Relaxed structures from a DFT study of B at the coincidence interface of Ir(111) with β-Si3N4(0001)

They can include metastable forms and reference structures, such as a clean host or a free molecule. Learned potentials proposed many of the starting structures, and made any amorphous part.

A periodic cell (BIr107), relaxed in r2SCAN:
108
Lattice="11.5349 0 0 0 11.5349 0 0 0 11.5349" pbc="T T T"
Ir -0.001 -0.001 -0.001
Ir 3.857 0.001 0.001
B 9.082 0 0
Ir 1.906 1.921 0
Ir 5.774 1.894 0
Ir 9.566 1.986 0.001
Ir 3.833 3.838 -0.001
Ir 7.656 3.832 0.001
Ir 0.01 3.858 0
Ir 1.932 5.767 0.001
Ir 5.75 5.768 0
Ir 9.599 5.768 0.001
Ir 0.009 7.676 0.001
Ir 3.832 7.696 0
Ir 7.657 7.703 -0.001
Ir 9.565 9.549 0
Ir 1.905 9.615 0
Ir 5.773 9.64 0.001
Ir 1.906 -0.001 1.919
Ir 5.773 0 1.896
Ir 0 1.933 1.934
Ir 3.838 1.923 1.923
Ir 7.649 1.919 1.921
Ir 1.91 3.846 1.927
Ir 5.751 3.844 1.923
Ir 9.601 3.843 1.921
Ir 3.83 5.767 1.93
Ir 7.674 5.768 1.922
Ir 11.525 5.768 1.925
Ir 1.911 7.688 1.926
Ir 5.751 7.691 1.923
Ir 9.602 7.69 1.922
Ir -0.001 9.601 1.934
Ir 3.837 9.612 1.924
Ir 7.649 9.615 1.921
Ir 9.566 0 1.986
Ir 3.832 0 3.839
Ir 7.657 -0.001 3.833
Ir 1.911 1.926 3.847
Ir 5.751 1.923 3.844
Ir 9.602 1.921 3.844
Ir 3.836 3.844 3.844
Ir 7.678 3.845 3.845
Ir 11.517 3.847 3.848
Ir 1.908 5.767 3.848
Ir 5.753 5.768 3.85
Ir 9.6 5.767 3.84
Ir 3.836 7.691 3.844
Ir 7.679 7.69 3.845
Ir 11.518 7.688 3.848
Ir 1.911 9.608 3.847
Ir 5.751 9.613 3.844
Ir 9.601 9.614 3.844
Ir 0.01 -0.001 3.859
Ir 1.931 0 5.768
Ir 5.75 0 5.767
Ir 9.599 0 5.768
Ir 3.829 1.929 5.768
Ir 7.674 1.923 5.768
Ir 11.525 1.924 5.768
Ir 1.907 3.847 5.768
Ir 5.754 3.85 5.768
Ir 9.601 3.84 5.767
Ir 3.83 5.768 5.768
Ir 7.686 5.767 5.768
Ir 11.519 5.767 5.767
Ir 1.908 7.688 5.768
Ir 5.754 7.685 5.768
Ir 9.6 7.695 5.768
Ir 3.83 9.605 5.767
Ir 7.673 9.612 5.768
Ir 11.525 9.611 5.768
Ir 0.009 0 7.678
Ir 3.832 -0.001 7.696
Ir 7.658 0 7.701
Ir 1.911 1.926 7.689
Ir 5.751 1.922 7.692
Ir 9.601 1.921 7.691
Ir 3.835 3.843 7.691
Ir 7.679 3.845 7.691
Ir 11.517 3.848 7.687
Ir 1.909 5.768 7.687
Ir 5.753 5.768 7.686
Ir 9.6 5.768 7.696
Ir 3.836 7.691 7.691
Ir 7.679 7.69 7.691
Ir 11.518 7.687 7.687
Ir 1.911 9.608 7.689
Ir 5.751 9.614 7.691
Ir 9.602 9.613 7.691
Ir 9.565 0 9.549
Ir 1.905 -0.001 9.616
Ir 5.772 0 9.639
Ir 0 1.934 9.601
Ir 3.837 1.923 9.612
Ir 7.649 1.92 9.615
Ir 1.911 3.846 9.609
Ir 5.75 3.844 9.613
Ir 9.601 3.843 9.614
Ir 3.83 5.767 9.606
Ir 7.673 5.767 9.612
Ir 11.525 5.767 9.611
Ir 1.91 7.689 9.609
Ir 5.751 7.692 9.614
Ir 9.602 7.691 9.614
Ir -0.001 9.6 9.601
Ir 3.837 9.612 9.612
Ir 7.649 9.615 9.614

A periodic cell (BIr125N96Si72), relaxed in r2SCAN with the first 67 atoms held:
294
Lattice="13.5935 0 0 -6.7967 11.7723 0 -0.6622 -0.2067 22.9038" pbc="T T T"
Ir -0.175 1.789 1.442
Ir 5.171 1.795 1.435
Ir 10.735 1.868 1.389
Ir 0.954 4.197 1.37
Ir -2.969 6.338 1.383
Ir -3.002 11.196 1.44
Ir -0.253 11.193 1.434
Ir 9.219 4.051 1.47
Ir 7.773 6.46 1.53
Ir -0.32 6.565 1.455
Ir 2.485 6.605 1.521
Ir 5.256 11.116 1.526
Ir -1.621 4.132 1.635
Ir 3.691 4.161 1.587
Ir 6.486 4.155 1.584
Ir -4.312 8.729 1.578
Ir 1.13 8.877 1.57
Ir 3.842 8.855 1.643
Ir -5.702 11.151 1.582
Ir 2.544 11.29 1.57
Ir 2.469 1.737 1.694
Ir 7.839 1.787 1.68
Ir 5.148 6.513 1.658
Ir 6.515 8.815 1.656
Ir -1.596 8.893 1.679
Si 2.797 -0.15 20.997
N 4.523 0.003 20.964
N 11.264 1.145 21
N 2.027 1.412 20.97
N 6.979 1.462 20.963
Si 5.244 1.575 20.997
N 0.154 5.288 21.009
N 8.917 5.367 21.014
N -2.249 8.92 20.965
N 1.953 9.21 21.017
N 6.962 9.413 21.047
Si -1.275 10.36 20.984
Si -1.239 2.528 21.108
Si 9.57 3.732 21.108
N 4.636 4.958 21.062
Si -1.589 5.54 21.111
Si 5.614 6.447 21.135
Si 2.742 7.613 21.112
Si 5.185 9.518 21.121
N -2.284 3.933 21.216
N 4.514 7.858 21.194
N 8.872 -0.081 22.366
Si 10.645 0.282 22.378
Si 7.887 1.444 22.43
Si 1.595 2.211 22.436
N 4.719 2.359 22.413
N 2.426 3.825 22.381
Si 4.23 4.003 22.446
Si 1.222 5.179 22.379
Si 8.481 6.345 22.387
N 6.786 6.453 22.375
N 2.162 6.594 22.355
N -4.546 8.063 22.375
Si -2.733 8.147 22.429
Si -5.604 9.538 22.435
Si 1.342 10.043 22.408
N -0.333 10.408 22.403
N 4.593 10.528 22.363
N -4.419 10.777 22.409
N -0.151 2.511 22.5
N 9.013 2.805 22.5
N -2.12 6.487 22.5
Ir 11.982 1.025 3.638
Ir 1.072 5.696 3.631
Ir 9.275 5.688 3.648
Ir 3.863 0.971 3.741
Ir 6.497 0.972 3.746
Ir 5.147 3.345 3.747
Ir -4.328 10.393 3.747
Ir 1.107 10.446 3.734
Ir -1.622 10.466 3.745
Ir 1.079 0.989 3.805
Ir 9.273 1.032 3.811
Ir -0.261 3.345 3.786
Ir 2.429 3.343 3.826
Ir 7.901 3.368 3.784
Ir 10.619 3.361 3.796
Ir -1.614 5.703 3.788
Ir 3.774 5.711 3.782
Ir 6.527 5.687 3.787
Ir -2.968 8.035 3.809
Ir 7.907 8.03 3.769
Ir -0.251 8.051 3.774
Ir 2.436 8.078 3.768
Ir 5.17 8.063 3.825
Ir 6.549 10.425 3.795
Ir 3.839 10.453 3.765
Ir 7.898 0.225 5.947
Ir -0.276 0.204 6.013
Ir 2.443 0.211 5.987
Ir 5.167 0.219 5.998
Ir 10.632 0.205 5.983
Ir -1.627 2.543 5.967
Ir 1.081 2.556 6.001
Ir 3.811 2.559 5.977
Ir 6.544 2.57 5.97
Ir 9.268 2.593 5.994
Ir -2.989 4.935 5.974
Ir -0.239 4.904 5.955
Ir 2.449 4.933 5.963
Ir 5.152 4.905 5.969
Ir 7.889 4.942 5.979
Ir -4.361 7.268 5.951
Ir -1.611 7.263 5.963
Ir 1.124 7.275 5.973
Ir 3.798 7.28 6.006
Ir 6.526 7.267 6.014
Ir -5.697 9.63 5.972
Ir -2.99 9.628 5.967
Ir -0.259 9.639 5.958
Ir 2.464 9.643 5.955
Ir 5.185 9.634 6.021
Ir -1.607 4.147 8.147
Ir -0.258 6.473 8.123
Ir -1.607 8.832 8.126
Ir 1.1 8.848 8.126
Ir -0.276 1.762 8.249
Ir 2.464 1.76 8.221
Ir 5.193 1.789 8.166
Ir 7.916 1.794 8.165
Ir 10.644 1.794 8.207
Ir 1.097 4.144 8.193
Ir 3.802 4.139 8.185
Ir 6.538 4.139 8.181
Ir 9.261 4.158 8.209
Ir -3.05 6.524 8.19
Ir 5.149 6.465 8.185
Ir -4.36 8.836 8.206
Ir 3.791 8.836 8.188
Ir 6.514 8.846 8.222
Ir -5.716 11.215 8.224
Ir -2.964 11.173 8.156
Ir -0.209 11.213 8.166
Ir 2.473 11.203 8.151
Ir 2.412 6.49 8.344
Ir 7.893 6.515 8.253
Ir 5.168 11.168 8.325
Ir -1.673 5.799 10.239
Ir 3.887 0.95 10.344
Ir 9.288 1.013 10.318
Ir 2.449 3.338 10.332
Ir -0.23 8.003 10.319
Ir 5.076 7.994 10.331
Ir -1.503 10.454 10.326
Ir 6.697 1.019 10.398
Ir -0.236 3.267 10.419
Ir 5.217 3.309 10.428
Ir 7.94 3.353 10.412
Ir 10.678 3.414 10.409
Ir 6.523 5.692 10.387
Ir -3.037 8.117 10.405
Ir 1.188 10.397 10.362
Ir -4.326 10.457 10.36
Ir 11.897 0.94 10.473
Ir 1.157 1.054 10.49
Ir 3.8 5.565 10.476
Ir 9.203 5.791 10.506
Ir 7.838 8.114 10.473
Ir 6.577 10.422 10.504
Ir 0.961 5.626 10.576
Ir 2.331 8.006 10.66
Ir 3.803 10.358 10.672
B -1.393 8.894 11.691
N 2.199 9.656 11.981
Si 5.146 2.075 12.41
Si 9.338 3.751 12.431
N 7.016 9.324 12.368
Si 5.254 9.525 12.444
Si -0.921 11.332 12.427
Si -4.168 11.58 12.441
N 4.292 0.461 12.466
N 11.587 1.084 12.505
N 1.662 1.228 12.499
Si -1.182 2.575 12.496
N -2.426 3.846 12.503
N 0.133 5.397 12.53
N 8.976 5.413 12.531
Si -1.59 5.494 12.503
Si 5.773 6.31 12.472
Si 3.219 6.913 12.514
N 4.781 7.829 12.472
N -2.465 8.624 12.457
N 6.693 1.165 12.603
N 4.238 5.423 12.66
N 9.087 0.05 13.69
Si 1.599 10.206 13.659
N -0.197 10.405 13.746
Si 10.878 0.215 13.779
Si 7.969 1.399 13.831
Si 1.453 2.297 13.816
N 2.197 3.915 13.783
Si -5.577 9.3 13.812
N 4.777 2.748 13.939
N 8.904 2.871 13.869
Si 3.893 4.246 13.927
Si 1.141 5.335 13.876
Si 8.354 6.23 13.883
N -2.117 6.35 13.937
N 2.224 6.75 13.914
N -4.614 7.845 13.876
Si -2.876 7.926 13.905
N 4.754 10.358 13.882
N -4.517 10.682 13.889
N -0.247 2.62 13.955
N 6.61 6.306 13.959
N 2.009 9.308 15.15
N 4.535 0.037 15.182
Si -1.235 10.327 15.199
N 11.32 1.042 15.277
N 2.009 1.448 15.27
N 6.997 1.444 15.292
Si 5.24 1.688 15.282
Si -1.265 2.497 15.335
Si 9.502 3.732 15.307
N -2.329 3.902 15.312
N 0.177 5.379 15.338
N 8.816 5.352 15.333
Si 5.552 6.426 15.347
Si 2.736 7.684 15.275
N 4.511 7.864 15.256
N -2.261 8.87 15.264
N 7.004 9.313 15.271
Si 5.247 9.483 15.302
Si -4.041 11.606 15.276
N 4.454 5.05 15.373
Si -1.59 5.514 15.351
Si 1.521 10.157 16.64
N 9.041 0.002 16.673
Si 10.808 0.187 16.706
Si 7.997 1.436 16.718
Si 1.518 2.317 16.712
N 4.752 2.525 16.733
N 2.237 3.945 16.736
Si 1.195 5.388 16.741
Si 8.323 6.234 16.748
N 2.212 6.851 16.729
N -4.544 7.858 16.735
Si -2.776 8.039 16.724
Si -5.591 9.295 16.714
N -0.247 10.307 16.652
N 4.745 10.343 16.736
N -4.551 10.743 16.711
N -0.252 2.478 16.761
N 9.021 2.88 16.753
Si 3.998 4.139 16.773
N -2.063 6.412 16.772
N 6.552 6.417 16.774
N 4.518 0.009 18.107
N 11.317 1.044 18.15
N 2.008 1.446 18.146
N -2.262 8.893 18.146
N 2.007 9.295 18.109
Si -1.231 10.343 18.111
Si -4.047 11.596 18.144
N 7.007 1.454 18.15
Si 5.236 1.632 18.152
Si -1.244 2.49 18.198
Si 9.542 3.745 18.193
N -2.285 3.928 18.221
N 4.527 4.986 18.206
N 0.203 5.395 18.178
N 8.801 5.357 18.179
Si -1.565 5.55 18.209
Si 5.558 6.434 18.215
Si 2.744 7.678 18.174
N 4.51 7.862 18.198
N 7.001 9.32 18.16
Si 5.229 9.483 18.186
N 9.051 0 19.614
Si 10.815 0.194 19.587
Si 8.014 1.446 19.578
Si 1.52 2.318 19.583
N -0.252 2.479 19.638
N 4.745 2.497 19.586
N 9.04 2.896 19.637
N 2.253 3.943 19.647
Si 4.034 4.119 19.633
Si 1.202 5.379 19.602
Si 8.321 6.231 19.608
N -2.05 6.416 19.644
N 6.562 6.435 19.638
N 2.248 6.809 19.608
N -4.559 7.86 19.637
Si -2.786 8.035 19.581
Si -5.605 9.314 19.606
Si 1.52 10.143 19.567
N -0.238 10.333 19.55
N 4.728 10.346 19.617
N -4.551 10.738 19.577

A periodic cell (BIr124N96Si72), relaxed in r2SCAN with the first 67 atoms held:
293
Lattice="13.5935 0 0 -6.7967 11.7723 0 -0.6622 -0.2067 22.9038" pbc="T T T"
Ir -0.175 1.789 1.442
Ir 5.171 1.795 1.435
Ir 10.735 1.868 1.389
Ir 0.954 4.197 1.37
Ir -2.969 6.338 1.383
Ir -3.002 11.196 1.44
Ir -0.253 11.193 1.434
Ir 9.219 4.051 1.47
Ir 7.773 6.46 1.53
Ir -0.32 6.565 1.455
Ir 2.485 6.605 1.521
Ir 5.256 11.116 1.526
Ir -1.621 4.132 1.635
Ir 3.691 4.161 1.587
Ir 6.486 4.155 1.584
Ir -4.312 8.729 1.578
Ir 1.13 8.877 1.57
Ir 3.842 8.855 1.643
Ir -5.702 11.151 1.582
Ir 2.544 11.29 1.57
Ir 2.469 1.737 1.694
Ir 7.839 1.787 1.68
Ir 5.148 6.513 1.658
Ir 6.515 8.815 1.656
Ir -1.596 8.893 1.679
Si 2.797 -0.15 20.997
N 4.523 0.003 20.964
N 11.264 1.145 21
N 2.027 1.412 20.97
N 6.979 1.462 20.963
Si 5.244 1.575 20.997
N 0.154 5.288 21.009
N 8.917 5.367 21.014
N -2.249 8.92 20.965
N 1.953 9.21 21.017
N 6.962 9.413 21.047
Si -1.275 10.36 20.984
Si -1.239 2.528 21.108
Si 9.57 3.732 21.108
N 4.636 4.958 21.062
Si -1.589 5.54 21.111
Si 5.614 6.447 21.135
Si 2.742 7.613 21.112
Si 5.185 9.518 21.121
N -2.284 3.933 21.216
N 4.514 7.858 21.194
N 8.872 -0.081 22.366
Si 10.645 0.282 22.378
Si 7.887 1.444 22.43
Si 1.595 2.211 22.436
N 4.719 2.359 22.413
N 2.426 3.825 22.381
Si 4.23 4.003 22.446
Si 1.222 5.179 22.379
Si 8.481 6.345 22.387
N 6.786 6.453 22.375
N 2.162 6.594 22.355
N -4.546 8.063 22.375
Si -2.733 8.147 22.429
Si -5.604 9.538 22.435
Si 1.342 10.043 22.408
N -0.333 10.408 22.403
N 4.593 10.528 22.363
N -4.419 10.777 22.409
N -0.151 2.511 22.5
N 9.013 2.805 22.5
N -2.12 6.487 22.5
Ir 11.983 1.028 3.633
Ir 1.076 5.692 3.631
Ir 3.871 0.969 3.731
Ir 6.503 0.97 3.742
Ir 9.281 5.686 3.652
Ir -4.327 10.392 3.737
Ir 1.111 10.445 3.739
Ir -1.62 10.465 3.74
Ir 1.073 0.989 3.797
Ir 9.283 1.035 3.806
Ir -0.257 3.343 3.789
Ir 2.428 3.34 3.825
Ir 5.145 3.342 3.755
Ir 7.914 3.369 3.782
Ir 10.633 3.36 3.821
Ir -1.608 5.696 3.784
Ir 3.775 5.712 3.78
Ir 6.531 5.682 3.785
Ir -2.965 8.033 3.805
Ir -0.247 8.045 3.773
Ir 7.907 8.038 3.774
Ir 2.437 8.075 3.771
Ir 5.171 8.061 3.823
Ir 6.551 10.421 3.797
Ir 3.841 10.454 3.764
Ir 7.912 0.226 5.936
Ir -4.358 7.266 5.947
Ir -0.263 9.631 5.95
Ir -0.273 0.199 6.005
Ir 2.442 0.21 5.964
Ir 5.17 0.218 5.988
Ir 10.637 0.205 5.984
Ir -1.618 2.545 5.989
Ir 1.084 2.551 6.012
Ir 3.82 2.554 5.964
Ir 6.557 2.566 5.966
Ir 9.268 2.588 6.005
Ir -2.99 4.94 5.98
Ir -0.239 4.912 5.974
Ir 2.451 4.926 5.967
Ir 5.171 4.913 5.952
Ir 7.893 4.939 5.989
Ir -1.606 7.258 5.959
Ir 1.125 7.273 5.978
Ir 3.802 7.276 6.01
Ir 6.533 7.268 6.013
Ir -5.692 9.629 5.973
Ir -2.989 9.626 5.955
Ir 2.458 9.636 5.968
Ir 5.185 9.63 6.019
Ir 3.835 4.136 8.132
Ir -0.244 6.48 8.148
Ir -1.625 8.823 8.119
Ir 1.096 8.838 8.143
Ir -2.993 11.186 8.142
Ir 2.483 11.203 8.149
Ir -0.183 11.253 8.136
Ir -0.263 1.744 8.238
Ir 2.473 1.74 8.206
Ir 5.195 1.79 8.173
Ir 7.921 1.798 8.184
Ir 10.653 1.8 8.233
Ir 1.092 4.121 8.215
Ir 6.546 4.132 8.184
Ir -1.599 4.155 8.163
Ir 9.277 4.159 8.229
Ir -3.05 6.537 8.187
Ir 5.16 6.463 8.181
Ir -4.351 8.832 8.226
Ir 3.795 8.83 8.189
Ir 6.521 8.842 8.229
Ir -5.711 11.227 8.203
Ir 2.421 6.473 8.339
Ir 7.907 6.519 8.256
Ir 5.181 11.168 8.323
Ir -1.479 10.418 10.165
Ir 9.292 0.994 10.332
Ir 2.503 3.328 10.3
Ir -1.69 5.869 10.255
Ir -0.282 8.033 10.294
Ir 5.08 7.983 10.335
Ir -4.347 10.496 10.334
Ir 3.947 0.898 10.373
Ir 6.724 0.976 10.436
Ir 5.22 3.278 10.398
Ir 7.977 3.362 10.425
Ir 10.747 3.424 10.405
Ir 6.536 5.685 10.389
Ir 1.162 10.381 10.352
Ir 11.875 0.904 10.479
Ir -0.107 3.077 10.486
Ir 3.821 5.553 10.465
Ir 9.22 5.8 10.504
Ir 7.855 8.109 10.475
Ir 6.586 10.411 10.452
Ir 0.946 5.606 10.557
Ir -2.944 8.228 10.556
Ir 2.303 7.977 10.66
Ir 3.787 10.335 10.668
B 1.369 2.081 11.432
N 2.163 9.652 11.963
Si 5.173 1.854 12.41
Si 9.39 3.765 12.448
N 6.994 9.351 12.351
Si 5.234 9.528 12.443
Si -1.458 10.411 12.433
Si -4.236 11.601 12.403
N 4.302 0.237 12.474
N 11.606 1.069 12.513
N 6.806 1.351 12.503
Si -1.161 2.56 12.526
N -2.377 3.858 12.499
N 0.154 5.404 12.517
N 9.008 5.425 12.53
Si -1.571 5.521 12.497
Si 5.785 6.306 12.472
Si 3.228 6.903 12.508
N 4.782 7.822 12.471
N -2.361 8.926 12.481
N 1.704 1.35 12.576
N 4.249 5.405 12.649
Si 1.538 10.228 13.636
N 9.07 0.056 13.677
N -0.257 10.341 13.736
Si 10.856 0.216 13.788
Si 7.953 1.431 13.773
N 2.198 3.939 13.834
N -4.581 7.889 13.823
Si -2.828 8.029 13.839
Si -5.595 9.322 13.797
N 4.704 2.65 13.882
N 8.953 2.881 13.875
Si 3.912 4.203 13.9
Si 1.149 5.362 13.88
Si 8.387 6.265 13.873
N -2.096 6.421 13.901
N 2.234 6.762 13.906
N 4.744 10.36 13.885
N -4.608 10.753 13.882
Si 1.461 2.349 13.963
N -0.245 2.622 14.001
N 6.634 6.325 13.952
N 1.997 9.325 15.137
N 4.515 0.026 15.204
Si -1.235 10.34 15.23
N 11.312 1.057 15.283
N 2.011 1.458 15.342
N 6.989 1.457 15.261
Si 5.23 1.67 15.262
Si 9.511 3.752 15.304
N -2.322 3.941 15.309
N 4.488 5.014 15.344
N 0.175 5.409 15.331
N 8.831 5.379 15.325
Si -1.593 5.563 15.331
Si 5.559 6.42 15.335
Si 2.73 7.704 15.267
N 4.508 7.86 15.253
N -2.276 8.9 15.277
N 6.996 9.302 15.265
Si 5.239 9.481 15.301
Si -4.056 11.607 15.287
Si -1.28 2.519 15.362
Si 1.526 10.166 16.636
N 9.038 0.013 16.669
Si 10.802 0.195 16.708
Si 7.99 1.448 16.692
N 4.747 2.519 16.719
N 9.018 2.894 16.745
Si 1.192 5.403 16.739
Si 8.321 6.242 16.743
N 2.215 6.86 16.721
N -4.556 7.865 16.728
Si -2.791 8.053 16.717
Si -5.603 9.295 16.71
N -0.241 10.324 16.666
N 4.74 10.347 16.736
N -4.567 10.743 16.717
Si 1.512 2.332 16.765
N -0.259 2.494 16.784
N 2.234 3.956 16.75
Si 4.003 4.135 16.76
N -2.066 6.432 16.766
N 6.55 6.416 16.768
N 4.514 0.011 18.113
N 7.006 1.461 18.137
Si 5.234 1.635 18.143
N -2.269 8.899 18.146
N 2.01 9.3 18.106
Si -1.234 10.347 18.118
Si -4.051 11.595 18.15
N 11.314 1.048 18.155
N 2.005 1.447 18.173
Si -1.254 2.498 18.212
Si 9.535 3.751 18.19
N -2.293 3.936 18.223
N 4.527 4.985 18.197
N 0.199 5.405 18.175
N 8.798 5.364 18.175
Si -1.57 5.56 18.201
Si 5.557 6.435 18.21
Si 2.744 7.683 18.17
N 4.509 7.864 18.198
N 6.995 9.321 18.161
Si 5.225 9.485 18.186
N 9.047 0.002 19.614
Si 10.811 0.195 19.588
Si 8.009 1.449 19.57
Si 1.517 2.325 19.597
N -0.254 2.486 19.646
N 4.745 2.498 19.582
N 9.037 2.899 19.634
Si 4.034 4.121 19.628
Si 1.199 5.384 19.6
Si 8.319 6.233 19.606
N -2.051 6.419 19.643
N 6.56 6.435 19.636
N 2.247 6.812 19.606
N -4.561 7.861 19.636
Si -2.787 8.037 19.578
Si -5.608 9.313 19.605
Si 1.52 10.144 19.566
N -0.239 10.333 19.553
N 4.725 10.347 19.618
N -4.554 10.736 19.58
N 2.251 3.948 19.651
